Relaxed surfaces of CsAu (P63/mmc)

Miller indices refer to the conventional cell with roughly a = 6.1 Å, c = 7.4 Å. A slab's termination, or an adsorbate's site, needn't be the most stable one. Unless it was free, the lattice is the bulk crystal's, which may come from another functional.

A (0001) slab (4 Au and 4 Cs atoms), relaxed in r2SCAN:
8
Lattice="6.1893 0 0 -3.0946 5.3601 0 0 0 27.2241" pbc="T T F"
Au 3.095 1.787 8.221
Cs 0 3.573 8.215
Cs 3.095 1.787 11.796
Au 0 3.573 11.801
Au 3.095 1.787 15.423
Cs 0 3.573 15.428
Cs 3.095 1.787 19.009
Au 0 3.573 19.003

A (10-10) slab (6 Au and 6 Cs atoms), relaxed in r2SCAN:
12
Lattice="6.1893 0 0 0 7.2294 0 0 0 28.8868" pbc="T T F"
Au 3.095 1.807 8.231
Cs 3.095 5.422 8.241
Cs 0 1.807 9.965
Au 0 5.422 9.965
Au 0 1.807 13.557
Cs 0 5.422 13.553
Cs 3.095 1.807 15.334
Au 3.095 5.422 15.33
Au 3.095 1.807 18.922
Cs 3.095 5.422 18.922
Cs 0 1.807 20.646
Au 0 5.422 20.656

A (11-20) slab (10 Au and 10 Cs atoms), relaxed in r2SCAN:
20
Lattice="7.2294 0 0 0 10.7202 0 0 0 28.7586" pbc="T T F"
Cs 5.422 1.744 8.233
Au 1.807 1.769 8.215
Cs 1.807 8.976 8.233
Au 5.422 8.951 8.215
Cs 1.807 3.562 11.272
Au 5.422 3.572 11.279
Au 1.807 7.148 11.279
Cs 5.422 7.158 11.272
Au 1.807 1.783 14.379
Cs 5.422 1.79 14.379
Cs 1.807 8.931 14.379
Au 5.422 8.937 14.379
Cs 1.807 3.562 17.486
Au 5.422 3.572 17.479
Au 1.807 7.148 17.479
Cs 5.422 7.158 17.486
Cs 5.422 1.744 20.526
Au 1.807 1.769 20.543
Cs 1.807 8.976 20.526
Au 5.422 8.951 20.543

A (21-30) slab (14 Au and 14 Cs atoms), relaxed in r2SCAN:
28
Lattice="7.2294 0 0 0 16.3753 0 0 0 29.2108" pbc="T T F"
Cs 1.807 12.745 8.298
Au 5.422 12.742 8.294
Au 1.807 9.307 8.959
Cs 5.422 9.307 8.975
Cs 1.807 2.369 10.207
Au 5.422 2.355 10.222
Au 1.807 15.248 10.816
Cs 5.422 15.23 10.836
Cs 1.807 8.193 12.323
Au 5.422 8.171 12.328
Cs 5.422 4.641 12.92
Au 1.807 4.66 12.893
Cs 1.807 14.03 14.199
Au 5.422 14.011 14.205
Cs 5.422 10.533 15.012
Au 1.807 10.551 15.006
Cs 1.807 3.547 16.291
Au 5.422 3.528 16.318
Au 1.807 0.017 16.882
Cs 5.422 16.37 16.888
Cs 1.807 9.333 18.375
Au 5.422 9.314 18.395
Au 1.807 5.832 18.988
Cs 5.422 5.819 19.004
Cs 1.807 15.255 20.235
Au 5.422 15.256 20.251
Au 1.807 11.821 20.917
Cs 5.422 11.818 20.913
